Relaxed point defects in Na2LiGe3S4Se2 (P-1)

Each is one defect in a periodic cell, named by the atoms that it adds and removes. Nearby atoms may have rearranged, and its site needn't be the most stable one. Unless it was free, the lattice is the bulk crystal's, which may come from another functional.

Li in place of one Ge atom (Ge17Li7Na12S24Se12, charge +2, atomic moments summing to 0.7 μB), relaxed in r2SCAN:
72
Lattice="-0.7456 -5.6322 -10.2447 -10.448 -7.9751 -0.0573 -10.7398 8.1786 -0.0742" pbc="T T T"
Na -21.854 -5.398 -10.357
S -16.132 -2.949 -9.521
Se -13.937 0.639 -9.548
Ge -18.194 -3.595 -9.354
S -9.108 -3.153 -9.378
Se -10.24 -7.577 -9.318
Se -17.266 -7.532 -9.292
Ge -11.197 -3.674 -9.302
S -12.292 -11.084 -9.234
Li -12.843 -8.686 -9.07
Ge -3.914 -3.708 -9.149
Li -9.57 -0.811 -8.4
Ge -18.539 -5.753 -8.286
Li -16.742 -0.753 -8.325
Ge -4.432 -5.902 -8.22
Ge -11.497 -5.848 -8.223
S -6.507 -6.381 -7.87
S -10.154 1.675 -7.86
S -13.545 -6.574 -7.777
Se -12.447 -2.318 -7.784
Se -8.697 -10.43 -7.72
Se -5.165 -2.442 -7.472
Na -14.972 -3.847 -6.954
Na -7.86 -3.949 -6.866
Na -11.526 3.959 -6.856
Li -14.692 -8.26 -6.343
S -17.461 -5.257 -6.33
S -10.42 -5.323 -6.283
S -14.045 2.531 -6.317
S -15.626 -1.269 -5.934
S -8.483 -1.329 -5.928
Ge -18.75 -3.431 -5.794
Ge -11.681 -3.442 -5.778
Ge -4.458 -3.798 -5.587
Na -16.403 1.318 -5.221
Na -9.23 1.317 -5.207
Na -12.595 -6.549 -5.06
S -2.815 -2.487 -4.695
Ge -17.266 -1.894 -4.672
Ge -10.162 -1.892 -4.69
S -13.354 -4.004 -4.517
S -10.003 4.009 -4.495
S -6.129 -4.175 -4.315
S -18.585 -0.104 -4.096
S -11.467 -0.082 -4.142
S -4.723 0.468 -4.039
Na -6.906 -1.453 -3.505
Na -14.032 -1.428 -3.52
Na -21.019 -1.494 -3.271
Se -16.599 -3.128 -2.675
Se -9.491 -3.115 -2.699
Se -13.233 4.919 -2.731
S -15.397 0.91 -2.551
S -11.748 -7.183 -2.549
S -8.322 0.974 -2.549
Ge -3.44 0.453 -2.266
Li -12.302 -4.556 -2.23
Ge -17.458 0.37 -2.16
Ge -10.381 0.424 -2.196
Li -8.831 3.45 -2.146
Li -5.263 -4.847 -1.878
Ge -3.845 -1.779 -1.195
Ge -10.706 -1.743 -1.17
Se -7.972 -6.021 -1.085
Ge -17.807 -1.783 -1.095
Se -11.723 2.083 -1.099
S -12.794 -2.361 -1.035
S -5.872 -2.409 -0.964
Se -4.464 2.17 -0.898
S -9.427 5.582 -0.831
Na -14.149 0.099 -0.097
Na -7.09 0.111 -0.07

Li in place of one Ge atom (Ge17Li7Na12S24Se12, charge -2, atomic moments summing to 0.6 μB), loosely relaxed in r2SCAN:
72
Lattice="-0.7456 -5.6322 -10.2447 -10.448 -7.9751 -0.0573 -10.7398 8.1786 -0.0742" pbc="T T T"
Na -14.861 -5.414 -10.326
Na -0.848 -5.63 -10.207
S -12.487 -11.03 -9.462
Ge -18.154 -3.499 -9.352
S -9.067 -3.052 -9.436
S -16.099 -2.84 -9.443
Se -17.318 -7.466 -9.288
Se -10.315 -7.525 -9.265
Ge -11.144 -3.624 -9.291
Ge -4.108 -3.752 -9.238
Se -13.686 0.71 -9.17
Li -6.334 -8.587 -8.904
Ge -18.53 -5.653 -8.289
Li -9.639 -0.752 -8.345
Li -13.099 -8.857 -8.237
Ge -4.352 -5.908 -8.171
Ge -11.568 -5.765 -8.225
S -10.148 1.799 -7.858
S -6.47 -6.361 -7.804
S -13.644 -6.26 -7.846
Se -8.693 -10.369 -7.714
Se -5.325 -2.333 -7.725
Se -12.358 -2.242 -7.744
Na -7.864 -3.907 -6.961
Na -0.865 -3.928 -6.861
Na -14.934 -3.739 -6.946
S -10.45 -5.306 -6.279
S -17.422 -5.199 -6.335
S -3.358 -5.311 -6.181
S -12.012 -9.315 -5.967
S -8.6 -1.295 -5.895
Ge -18.71 -3.375 -5.785
S -15.536 -1.214 -5.794
Ge -11.732 -3.479 -5.73
Ge -4.662 -3.51 -5.695
Na -5.586 -6.767 -5.153
Na -9.276 1.357 -5.191
Na -12.729 -6.742 -5.06
Ge -3.17 -2.002 -4.571
Ge -10.251 -1.901 -4.632
Ge -17.229 -1.834 -4.636
S -13.396 -4.078 -4.498
S -6.393 -4.143 -4.523
S -9.947 4.013 -4.513
S -11.541 -0.073 -4.087
S -18.574 -0.049 -4.094
S -4.464 -0.225 -3.983
Na -10.46 -9.604 -3.414
Na -14.046 -1.501 -3.406
Na -6.957 -1.543 -3.381
Se -13.139 4.94 -2.831
Se -16.642 -3.082 -2.613
Se -9.552 -3.081 -2.631
S -15.428 1.015 -2.508
S -8.382 0.956 -2.527
S -11.808 -7.307 -2.444
Li -5.376 -4.386 -2.22
Ge -17.483 0.446 -2.143
Ge -10.436 0.395 -2.129
Li -8.975 3.448 -2.07
Ge -3.398 -0.173 -1.894
Li -12.455 -4.914 -1.715
Se -7.989 -5.953 -1.054
Ge -10.824 -1.763 -1.08
Ge -17.871 -1.705 -1.081
Se -11.671 2.185 -1.101
S -5.838 -2.315 -0.991
Se -4.57 1.916 -1.047
S -12.898 -2.346 -0.937
S -9.491 5.664 -0.879
Li -3.614 -2.683 -0.693
Na -6.912 0.052 -0.111

Li in place of one Se atom (Ge18Li7Na12S24Se11, charge +1), relaxed in r2SCAN:
72
Lattice="-0.7456 -5.6322 -10.2447 -10.448 -7.9751 -0.0573 -10.7398 8.1786 -0.0742" pbc="T T T"
Na -15.14 -5.726 -10.236
Na -0.846 -5.635 -10.243
Na -8.061 -6.055 -10.044
Ge -11.12 -3.812 -9.622
S -16.174 -3.034 -9.5
S -12.483 -11.093 -9.416
Ge -18.255 -3.609 -9.374
S -9.016 -3.194 -9.397
Se -17.496 -7.57 -9.291
Se -14.016 0.546 -9.29
Se -10.405 -7.723 -9.161
Ge -4.105 -3.693 -9.215
Li -13.017 -8.831 -8.279
Ge -11.558 -5.792 -8.257
Ge -18.701 -5.744 -8.29
Li -9.794 -0.861 -8.255
Li -16.676 -0.779 -8.313
Ge -4.526 -5.862 -8.192
Se -12.341 -2.349 -8.044
S -13.634 -6.308 -7.868
S -10.32 1.715 -7.859
Se -8.741 -10.409 -7.763
S -6.566 -6.444 -7.749
Se -5.377 -2.355 -7.679
Na -14.996 -3.872 -7.007
Na -0.909 -3.97 -6.915
Na -7.927 -3.942 -6.821
S -3.404 -5.385 -6.252
S -17.578 -5.268 -6.345
S -10.477 -5.229 -6.309
S -12.012 -9.353 -5.896
Ge -11.778 -3.387 -5.86
S -15.676 -1.295 -5.885
S -8.683 -1.264 -5.851
Ge -18.844 -3.433 -5.849
Ge -4.693 -3.574 -5.681
Na -12.711 -6.693 -5.205
Na -16.358 1.363 -5.178
Na -9.394 1.354 -5.162
Ge -17.383 -1.885 -4.706
S -13.43 -4.023 -4.604
Ge -3.212 -1.997 -4.584
Ge -10.366 -1.781 -4.584
S -10.122 4.003 -4.586
S -6.355 -4.176 -4.433
S -18.651 -0.067 -4.136
S -4.502 -0.171 -4.041
S -11.529 0.096 -3.812
Na -10.466 -9.538 -3.467
Na -14.068 -1.484 -3.462
Na -7.029 -1.592 -3.447
Se -16.797 -3.134 -2.652
Se -9.642 -3.072 -2.651
Se -13.252 4.994 -2.639
S -11.769 -7.128 -2.539
S -15.491 0.87 -2.505
S -8.339 0.962 -2.467
Li -9.094 3.753 -2.431
Ge -17.576 0.387 -2.171
Li -12.344 -4.583 -2.147
Ge -3.38 0.286 -2.102
Li -5.337 -4.783 -1.938
Ge -10.395 0.524 -1.797
Se -8.045 -5.98 -1.103
Ge -18.015 -1.747 -1.093
Se -4.448 2.221 -1.126
Li -6.989 2.383 -1.132
S -12.91 -2.366 -0.968
Ge -3.786 -1.857 -1.022
Ge -10.831 -1.775 -1.015
S -5.849 -2.495 -0.924
S -9.64 5.608 -0.926

Li in place of one Se atom (Ge18Li7Na12S24Se11, charge +3), relaxed in r2SCAN:
72
Lattice="-0.7456 -5.6322 -10.2447 -10.448 -7.9751 -0.0573 -10.7398 8.1786 -0.0742" pbc="T T T"
Na -14.81 -5.475 -10.259
Na -21.802 -5.358 -10.323
Na -7.966 -5.418 -10.285
S -9.096 -2.922 -9.478
S -12.355 -11.091 -9.381
S -16.07 -2.928 -9.448
Se -10.211 -7.47 -9.285
Ge -18.151 -3.539 -9.287
Ge -11.168 -3.537 -9.321
Se -14.04 0.556 -9.294
Se -17.293 -7.46 -9.23
Ge -3.962 -3.696 -9.199
Li -12.881 -8.641 -8.697
Ge -11.479 -5.699 -8.257
Li -9.664 -0.683 -8.328
Ge -18.546 -5.681 -8.221
Ge -4.494 -5.81 -8.14
Li -16.645 -0.802 -8.129
S -6.575 -6.324 -7.901
S -13.518 -6.3 -7.831
S -10.179 1.812 -7.803
Se -8.574 -10.297 -7.667
Se -12.418 -2.23 -7.74
Se -5.242 -2.346 -7.622
Na -7.956 -3.742 -6.974
Na -14.903 -3.849 -6.92
Na -11.444 4.216 -6.903
S -17.437 -5.202 -6.281
S -10.357 -5.199 -6.32
S -3.402 -5.43 -6.124
S -11.873 -9.318 -5.858
S -8.618 -1.205 -5.886
Ge -18.693 -3.372 -5.75
Ge -11.713 -3.437 -5.756
S -15.533 -1.106 -5.764
Ge -4.731 -3.643 -5.608
Na -6.135 -6.659 -5.23
Na -12.498 -6.634 -5.207
Ge -3.343 -1.719 -5.067
Na -9.317 1.415 -5.146
Ge -10.274 -1.847 -4.658
Li -14.104 0.674 -4.731
Ge -17.23 -1.843 -4.57
S -13.33 -4.114 -4.476
S -9.939 4.061 -4.46
S -6.387 -4.063 -4.357
S -11.624 -0.052 -4.061
S -4.474 0.007 -4.137
S -18.591 -0.084 -4.018
Na -7.082 -1.384 -3.503
Na -21.009 -1.457 -3.392
Na -14.058 -1.801 -3.166
Se -9.58 -3.049 -2.651
Se -16.636 -3.105 -2.576
S -15.331 0.951 -2.572
S -11.634 -7.204 -2.522
S -8.426 0.965 -2.515
Li -12.089 -4.522 -2.165
Ge -3.251 0.302 -2.21
Ge -17.422 0.424 -2.123
Ge -10.496 0.465 -2.114
Li -8.879 3.451 -1.899
Li -16 3.211 -1.625
Se -7.855 -5.896 -1.076
S -5.824 -2.463 -1.064
Ge -10.774 -1.708 -1.064
Se -11.735 2.247 -1.109
Ge -17.817 -1.703 -1.019
Se -4.556 1.919 -0.997
Ge -3.933 -1.608 -0.857
S -12.811 -2.429 -0.824
S -9.463 5.75 -0.828

Li in place of one Se atom (Ge18Li7Na12S24Se11, charge -1), relaxed in r2SCAN:
72
Lattice="-0.7456 -5.6322 -10.2447 -10.448 -7.9751 -0.0573 -10.7398 8.1786 -0.0742" pbc="T T T"
Na -15.073 -5.708 -10.306
Na -0.851 -5.67 -10.228
Na -8.179 -5.877 -9.994
Ge -11.045 -3.391 -9.71
S -16.201 -3.005 -9.523
S -12.516 -11.107 -9.39
Ge -18.272 -3.608 -9.356
Se -10.48 -7.576 -9.336
Se -17.449 -7.547 -9.3
Ge -4.137 -3.704 -9.176
S -8.831 -3.143 -9.187
Se -14.011 0.528 -9.234
Li -12.997 -8.551 -8.854
Ge -11.522 -5.546 -8.442
Li -16.772 -0.731 -8.418
Ge -18.678 -5.752 -8.284
Ge -4.532 -5.875 -8.147
S -13.605 -6.18 -7.983
Li -9.592 -1.024 -8.024
S -10.284 1.669 -7.867
Se -12.196 -2.276 -7.76
Se -8.757 -10.408 -7.739
S -6.572 -6.462 -7.706
Se -5.409 -2.408 -7.614
Na -14.834 -3.802 -7.032
Na -0.935 -3.984 -6.909
Na -7.922 -4.01 -6.723
S -10.438 -5.392 -6.384
S -17.566 -5.257 -6.341
S -3.413 -5.407 -6.201
S -15.715 -1.329 -5.899
S -12.001 -9.389 -5.824
Ge -18.874 -3.46 -5.813
Ge -11.607 -3.54 -5.799
S -8.466 -1.322 -5.774
Ge -4.701 -3.594 -5.618
Na -12.725 -6.734 -5.339
Na -16.37 1.328 -5.155
Na -9.36 1.257 -5.133
Ge -17.389 -1.92 -4.676
S -13.324 -4.111 -4.559
Ge -10.215 -1.963 -4.624
S -10.176 3.94 -4.609
Ge -3.203 -2.025 -4.536
S -6.328 -4.201 -4.325
S -11.575 -0.224 -4.227
S -18.663 -0.096 -4.114
S -4.503 -0.202 -3.991
Na -14.022 -1.553 -3.545
Na -10.474 -9.595 -3.442
Na -7.087 -1.522 -3.295
Se -16.684 -3.097 -2.647
Se -9.635 -3.046 -2.564
Se -13.303 4.941 -2.568
S -11.764 -7.156 -2.519
S -15.501 0.869 -2.508
S -8.625 1.056 -2.38
Li -9.602 3.398 -2.289
Li -12.263 -4.485 -2.249
Ge -3.374 0.288 -2.067
Ge -17.578 0.363 -2.148
Ge -10.944 0.82 -2.137
Li -5.285 -4.766 -1.884
Ge -10.937 -1.519 -1.19
Se -8.071 -6.014 -1.082
Ge -17.989 -1.792 -1.101
Se -4.539 2.146 -1.067
Li -7.181 2.485 -1.121
S -12.965 -2.408 -1.016
Ge -3.784 -1.844 -0.963
S -9.61 5.557 -0.974
S -5.862 -2.437 -0.819

Li in place of one Se atom (Ge18Li7Na12S24Se11, charge -3), relaxed in r2SCAN:
72
Lattice="-0.7456 -5.6322 -10.2447 -10.448 -7.9751 -0.0573 -10.7398 8.1786 -0.0742" pbc="T T T"
Na -15.054 -5.67 -10.291
Na -7.92 -5.71 -10.182
Ge -11.049 -3.312 -9.674
S -12.497 -11.157 -9.606
Se -10.382 -7.463 -9.352
S -16.252 -3.05 -9.437
Se -17.474 -7.511 -9.259
Ge -4.125 -3.746 -9.264
Ge -18.321 -3.606 -9.275
S -8.83 -3.032 -9.222
Se -13.947 0.551 -9.215
Li -5.923 -8.748 -8.71
Li -12.919 -8.604 -8.567
Ge -11.462 -5.481 -8.448
Ge -18.737 -5.747 -8.227
Ge -4.442 -5.853 -8.138
S -13.554 -6.078 -8.008
Li -9.66 -1.017 -7.957
S -6.511 -6.445 -7.752
S -10.333 1.642 -7.825
Se -8.834 -10.417 -7.686
Se -5.27 -2.365 -7.699
Se -12.196 -2.229 -7.702
Na -0.991 -3.907 -6.992
Na -14.829 -3.777 -6.979
Na -7.764 -3.94 -6.789
S -10.379 -5.326 -6.395
S -12.003 -9.228 -6.287
S -17.642 -5.25 -6.264
S -3.326 -5.409 -6.207
Ge -11.587 -3.52 -5.761
S -15.711 -1.35 -5.808
S -8.478 -1.312 -5.774
Ge -18.95 -3.443 -5.745
Ge -4.467 -3.452 -5.578
Na -12.705 -6.718 -5.376
Na -16.325 1.385 -5.181
Na -9.376 1.266 -5.064
Ge -10.192 -1.958 -4.582
Ge -17.402 -1.929 -4.621
S -10.276 3.975 -4.564
S -13.289 -4.12 -4.523
Ge -2.826 -1.908 -4.499
S -6.193 -4.146 -4.39
S -11.577 -0.231 -4.196
S -4.496 -0.131 -4.166
S -18.648 -0.069 -4.093
Na -10.478 -9.479 -3.686
Na -14.015 -1.592 -3.478
Na -6.94 -1.555 -3.355
S -11.733 -7.201 -2.623
Se -16.692 -3.114 -2.583
Se -9.596 -3.024 -2.53
S -15.515 0.849 -2.478
S -8.527 0.851 -2.398
Ge -3.317 0.002 -2.256
Ge -17.59 0.37 -2.111
Ge -10.811 0.803 -2.148
Li -5.11 -4.756 -1.978
Li -12.289 -4.65 -2.024
Li -10.83 3.651 -2.001
Se -13.317 4.006 -1.862
Li -7.773 2.841 -1.333
Ge -10.922 -1.51 -1.161
Ge -3.563 -2.185 -1.084
Ge -18.006 -1.779 -1.069
Se -4.622 1.749 -1.074
Se -8.115 -6.051 -1.018
S -12.941 -2.402 -0.957
S -9.644 5.62 -0.983
S -5.739 -2.479 -0.879
Na -0.154 -0.078 -0.039

Li in place of one Se atom (Ge18Li7Na12S24Se11, charge +2, atomic moments summing to 0.6 μB), relaxed in r2SCAN:
72
Lattice="-0.7456 -5.6322 -10.2447 -10.448 -7.9751 -0.0573 -10.7398 8.1786 -0.0742" pbc="T T T"
Na -14.825 -5.482 -10.28
Na -11.144 -13.487 -10.212
S -16.115 -2.949 -9.473
S -9.099 -2.927 -9.502
Se -13.903 0.624 -9.51
Se -10.199 -7.475 -9.293
Ge -11.165 -3.551 -9.326
Ge -18.196 -3.546 -9.282
S -12.326 -11.022 -9.217
Se -17.293 -7.466 -9.243
Ge -3.952 -3.612 -9.116
Li -12.986 -8.648 -8.66
Li -16.519 -0.65 -8.535
Ge -4.431 -5.836 -8.278
Ge -11.469 -5.714 -8.267
Li -9.684 -0.689 -8.342
Ge -18.56 -5.696 -8.224
S -6.521 -6.371 -8.068
S -13.514 -6.308 -7.849
S -10.187 1.793 -7.78
Se -8.667 -10.356 -7.654
Se -12.413 -2.239 -7.748
Se -5.206 -2.332 -7.503
Na -14.919 -3.827 -6.956
Na -7.907 -3.752 -7.012
Na -11.526 4.179 -6.738
S -17.426 -5.217 -6.298
S -10.368 -5.229 -6.322
S -3.442 -5.473 -6.168
S -8.637 -1.241 -5.897
Ge -11.732 -3.472 -5.765
Ge -18.681 -3.384 -5.752
S -15.511 -1.091 -5.805
Ge -4.679 -3.605 -5.499
S -12.01 -9.539 -5.44
Na -6.152 -6.681 -5.402
Na -12.554 -6.774 -5.226
Na -9.288 1.386 -5.143
Li -14.157 0.711 -4.755
Ge -10.289 -1.879 -4.663
Ge -17.207 -1.821 -4.62
S -13.377 -4.143 -4.524
S -6.445 -4.15 -4.404
S -9.857 4.038 -4.379
Ge -3.285 -1.952 -4.159
S -11.628 -0.075 -4.066
S -18.565 -0.062 -4.047
S -4.495 0.037 -4.044
Na -7.068 -1.448 -3.498
Na -21 -1.386 -3.35
Na -14.041 -1.797 -3.213
Se -9.588 -3.057 -2.651
Se -16.626 -3.072 -2.607
S -15.316 0.975 -2.569
S -11.693 -7.006 -2.47
S -8.432 0.938 -2.525
Li -12.222 -4.546 -2.155
Ge -17.406 0.443 -2.147
Ge -10.499 0.439 -2.118
Ge -3.344 0.537 -2.138
Li -8.887 3.454 -1.929
Li -5.363 -4.882 -1.632
Ge -3.676 -1.759 -1.331
Se -7.89 -5.92 -1.075
S -5.703 -2.429 -1.097
Ge -10.774 -1.727 -1.058
Se -11.735 2.227 -1.112
Ge -17.806 -1.681 -1.04
Se -4.53 2.203 -0.904
S -12.821 -2.431 -0.84
S -9.452 5.782 -0.826
Na -7.101 0.248 -0.133

Li in place of one S atom (Ge18Li7Na12S23Se12, charge +1), relaxed in r2SCAN:
72
Lattice="-0.7456 -5.6322 -10.2447 -10.448 -7.9751 -0.0573 -10.7398 8.1786 -0.0742" pbc="T T T"
Na -11.449 2.471 -10.288
S -9.07 -3.098 -9.395
S -16.093 -2.977 -9.413
S -12.376 -11.256 -9.301
Se -10.181 -7.432 -9.328
Ge -18.16 -3.566 -9.323
Ge -11.163 -3.641 -9.264
Se -17.286 -7.474 -9.237
Ge -4.071 -3.757 -9.159
Se -14.015 0.508 -9.213
Li -14.092 -8.473 -8.866
Li -16.713 -0.634 -8.5
Li -10.941 -9.662 -8.44
Li -9.555 -0.799 -8.353
Ge -11.532 -5.778 -8.196
Ge -18.55 -5.695 -8.22
Ge -4.496 -5.889 -8.1
S -13.591 -6.36 -7.79
S -6.59 -6.355 -7.801
S -10.151 1.654 -7.84
Se -8.589 -10.322 -7.673
Se -12.401 -2.295 -7.72
Se -5.258 -2.334 -7.67
Na -7.836 -3.905 -6.865
Na -14.996 -3.801 -6.887
Na -11.673 3.694 -6.848
S -10.446 -5.342 -6.241
S -17.518 -5.204 -6.241
S -3.431 -5.467 -6.142
S -8.552 -1.313 -5.872
S -15.704 -1.232 -5.859
Ge -11.709 -3.486 -5.718
Ge -18.831 -3.4 -5.704
Ge -4.506 -3.471 -5.54
Na -5.74 -6.758 -5.111
Na -12.766 -6.658 -5.092
Na -9.279 1.321 -5.144
Ge -10.216 -1.911 -4.64
Ge -2.79 -1.922 -4.596
Ge -17.338 -1.843 -4.594
S -13.392 -4.044 -4.468
S -10.15 4.013 -4.543
S -6.291 -4.076 -4.438
S -11.523 -0.098 -4.085
S -4.398 -0.266 -4.012
S -18.668 -0.067 -4.017
Na -14.101 -1.427 -3.478
Na -6.953 -1.536 -3.397
Na -21.136 -1.586 -3.199
Se -16.62 -3.065 -2.612
Se -9.56 -3.133 -2.632
Se -13.366 4.842 -2.567
S -11.698 -7.239 -2.52
S -8.352 0.92 -2.504
S -15.459 1.006 -2.534
Li -12.391 -4.673 -2.17
Li -5.229 -4.582 -2.169
Ge -3.335 0.213 -2.065
Ge -17.503 0.44 -2.112
Ge -10.421 0.388 -2.141
Li -8.81 3.295 -1.673
Ge -10.784 -1.766 -1.108
Se -11.662 2.143 -1.078
Se -8.015 -5.978 -0.998
S -12.87 -2.382 -0.964
Ge -3.769 -1.912 -0.972
Ge -17.826 -1.715 -1.041
Se -4.462 2.089 -1.035
S -5.866 -2.446 -0.817
S -9.433 5.595 -0.782
Na -6.972 0.129 -0.065
Na -14.096 0.282 -0.118

Li in place of one S atom (Ge18Li7Na12S23Se12, charge +3), relaxed in r2SCAN:
72
Lattice="-0.7456 -5.6322 -10.2447 -10.448 -7.9751 -0.0573 -10.7398 8.1786 -0.0742" pbc="T T T"
Na -14.876 -5.502 -10.27
Na -7.859 -5.53 -10.273
Na -11.464 2.464 -10.257
Li -10.39 -10.061 -9.717
Se -10.17 -7.462 -9.381
S -9.12 -3.082 -9.419
S -16.033 -2.948 -9.373
Ge -4.066 -3.76 -9.35
Ge -11.2 -3.687 -9.272
Ge -18.113 -3.54 -9.264
S -12.419 -11.124 -9.2
Se -17.257 -7.422 -9.249
Se -14.006 0.455 -9.156
Li -13.472 -8.697 -8.879
Li -9.655 -0.789 -8.311
Ge -4.493 -5.89 -8.215
Ge -11.528 -5.839 -8.191
Ge -18.543 -5.683 -8.206
Li -16.675 -0.745 -8.135
Se -5.297 -2.321 -7.858
S -13.55 -6.501 -7.764
S -10.159 1.721 -7.84
Se -8.594 -10.278 -7.691
S -6.557 -6.289 -7.729
Se -12.423 -2.334 -7.73
Na -7.962 -3.841 -6.969
Na -14.977 -3.851 -6.863
Na -11.492 3.953 -6.925
S -3.3 -5.437 -6.322
S -10.418 -5.342 -6.251
S -17.528 -5.167 -6.226
Ge -4.328 -3.482 -6.047
S -8.56 -1.306 -5.879
S -15.662 -1.222 -5.84
Ge -11.719 -3.511 -5.736
Ge -18.834 -3.354 -5.704
Na -9.322 1.373 -5.158
Na -12.682 -6.696 -5.109
Na -16.297 1.443 -5.126
Ge -10.255 -1.897 -4.676
Ge -17.338 -1.796 -4.597
S -13.402 -4.089 -4.494
S -10.166 4.096 -4.549
S -5.832 -3.685 -4.326
S -11.554 -0.082 -4.128
Ge -3.912 -2.406 -4.028
S -18.617 0.029 -4.045
S -4.433 -0.234 -3.949
Na -14.084 -1.455 -3.45
Na -7.144 -1.322 -3.369
Na -21.017 -1.508 -3.216
Se -9.563 -3.105 -2.665
Se -16.635 -3.012 -2.608
S -11.647 -7.242 -2.509
S -15.425 1.011 -2.483
S -8.408 1.014 -2.51
Se -13.27 4.863 -2.453
Li -12.391 -4.558 -2.264
Ge -10.471 0.439 -2.184
Ge -17.485 0.448 -2.109
Ge -3.257 0.214 -2.018
Li -8.793 3.344 -1.616
Li -15.826 3.334 -1.524
Se -4.438 2.129 -1.179
Ge -10.783 -1.715 -1.146
Se -7.858 -5.834 -1.014
S -12.846 -2.392 -0.973
Ge -17.843 -1.692 -1.015
Se -11.757 2.106 -1.048
S -5.844 -2.411 -0.881
Ge -3.759 -1.883 -0.859
S -9.45 5.628 -0.765

Li in place of one S atom (Ge18Li7Na12S23Se12, charge -1), relaxed in r2SCAN:
72
Lattice="-0.7456 -5.6322 -10.2447 -10.448 -7.9751 -0.0573 -10.7398 8.1786 -0.0742" pbc="T T T"
Na -14.955 -5.545 -10.309
Na -11.613 2.487 -10.186
S -9.141 -3.117 -9.493
S -16.203 -2.916 -9.529
Se -14.078 0.706 -9.496
Ge -11.226 -3.677 -9.379
S -12.436 -11.09 -9.322
Se -17.339 -7.561 -9.262
Se -10.363 -7.618 -9.261
Ge -18.249 -3.581 -9.316
Ge -4.117 -3.631 -9.145
Li -5.912 -8.592 -8.962
Li -9.663 -0.781 -8.484
Ge -18.552 -5.751 -8.265
Ge -11.592 -5.823 -8.278
Ge -4.474 -5.801 -8.162
Li -12.934 -9.003 -7.987
S -13.648 -6.392 -7.762
S -6.561 -6.373 -7.831
Se -12.44 -2.274 -7.841
S -10.164 1.686 -7.791
Se -19.528 -2.333 -7.72
Se -5.201 -2.275 -7.499
Na -15.033 -3.611 -7.099
Na -7.708 -3.881 -6.944
Na -11.613 4.105 -6.808
S -10.34 -5.179 -6.471
S -17.41 -5.274 -6.311
S -3.346 -5.517 -6.21
S -8.639 -1.417 -5.878
S -11.821 -9.472 -5.801
Ge -11.781 -3.507 -5.845
S -15.597 -1.261 -5.773
Ge -18.761 -3.472 -5.723
Ge -4.46 -3.572 -5.516
Li -14.475 -6.279 -5.424
Na -5.652 -6.821 -5.152
Na -9.273 1.235 -5.177
Na -11.472 -6.953 -4.875
S -13.404 -4.295 -4.633
Ge -10.324 -1.983 -4.645
Ge -17.296 -1.892 -4.611
S -6.26 -4.214 -4.42
Ge -3.19 -1.781 -4.432
S -9.929 3.843 -4.391
S -11.579 -0.156 -4.094
S -18.648 -0.116 -4.059
Na -7.146 -1.745 -3.42
Na -14.102 -1.611 -3.403
Na -21.237 -1.633 -3.302
Se -9.672 -3.211 -2.651
Ge -3.572 0.604 -2.678
Se -16.678 -3.142 -2.614
Se -13.327 4.909 -2.568
S -8.375 0.795 -2.535
S -15.471 0.913 -2.499
S -11.784 -7.252 -2.314
Li -5.116 -4.536 -2.132
Ge -10.449 0.291 -2.149
Ge -17.534 0.395 -2.121
Li -8.901 3.318 -1.953
Li -12.353 -4.929 -1.468
Ge -3.825 -1.544 -1.335
Se -11.698 2.108 -1.197
Ge -17.885 -1.764 -1.061
Ge -10.88 -1.844 -1.079
Se -8.102 -6.069 -0.999
S -5.882 -2.336 -1.016
S -12.951 -2.405 -0.945
Se -4.595 2.235 -0.88
S -9.504 5.596 -0.804
Na -6.94 0.146 -0.098

Li in place of one S atom (Ge18Li7Na12S23Se12, charge -3), loosely relaxed in r2SCAN:
72
Lattice="-0.7456 -5.6322 -10.2447 -10.448 -7.9751 -0.0573 -10.7398 8.1786 -0.0742" pbc="T T T"
S -16.031 -3.056 -9.601
S -12.352 -10.938 -9.358
S -9.089 -3.031 -9.414
Ge -18.297 -2.89 -9.332
Se -13.805 0.55 -9.29
Li -13.882 -8.717 -9.249
Se -17.366 -7.248 -9.195
Ge -11.113 -3.837 -9.237
Ge -3.949 -3.696 -9.212
Se -9.257 -7.303 -8.732
Li -16.511 -0.688 -8.585
Li -9.499 -0.563 -8.479
Li -11.186 -8.924 -8.374
Ge -18.705 -5.246 -8.384
Ge -10.999 -5.997 -8.103
Ge -4.24 -5.838 -8.14
S -6.318 -6.295 -7.87
S -12.911 -7.082 -7.77
Se -12.54 -2.503 -7.848
S -10.244 1.861 -7.845
Se -5.233 -2.34 -7.722
Na -15.203 -3.777 -7.027
Na -7.852 -3.909 -6.907
Se -9.465 -10.042 -6.703
Na -11.569 3.979 -6.696
S -17.694 -5.034 -6.313
S -3.259 -5.384 -6.149
S -10.378 -5.171 -6.057
S -15.812 -1.304 -5.952
S -8.685 -1.342 -5.96
Ge -11.846 -3.468 -5.774
Ge -4.475 -3.454 -5.578
Ge -19.104 -3.403 -5.466
Na -5.678 -6.781 -5.195
Na -12.578 -6.739 -5.08
Na -9.254 1.266 -5.138
Ge -10.381 -1.895 -4.706
S -13.568 -4.184 -4.636
Ge -17.425 -1.908 -4.601
Ge -2.746 -1.935 -4.602
S -6.246 -4.107 -4.519
S -18.622 -0.045 -4.083
S -4.366 -0.284 -4.019
S -11.547 -0.083 -4.039
S -10.091 3.682 -4.021
Na -14.146 -1.45 -3.639
Na -7.095 -1.711 -3.378
Na -21.043 -1.59 -3.344
Se -9.79 -3.262 -2.842
S -15.399 0.989 -2.684
Se -16.592 -3.02 -2.599
Se -13.256 4.807 -2.571
S -11.668 -7.229 -2.504
Li -12.49 -4.436 -2.366
S -8.365 0.66 -2.444
Ge -17.476 0.509 -2.194
Ge -3.297 0.198 -2.083
Ge -10.414 -0.023 -1.986
Li -15.832 3.363 -1.844
Li -9.029 3.156 -1.737
Se -7.958 -5.885 -1.272
S -13.154 -2.341 -1.237
Ge -17.768 -1.612 -1.053
Ge -3.658 -1.936 -1.008
Se -11.598 1.907 -1.03
Se -4.464 2.03 -1.042
S -5.749 -2.45 -0.822
Ge -10.882 -2.224 -0.831
S -9.395 5.726 -0.798
Na -14.169 0.165 -0.29
Na -10.245 -7.794 -0.077
Na -6.931 0.171 -0.072
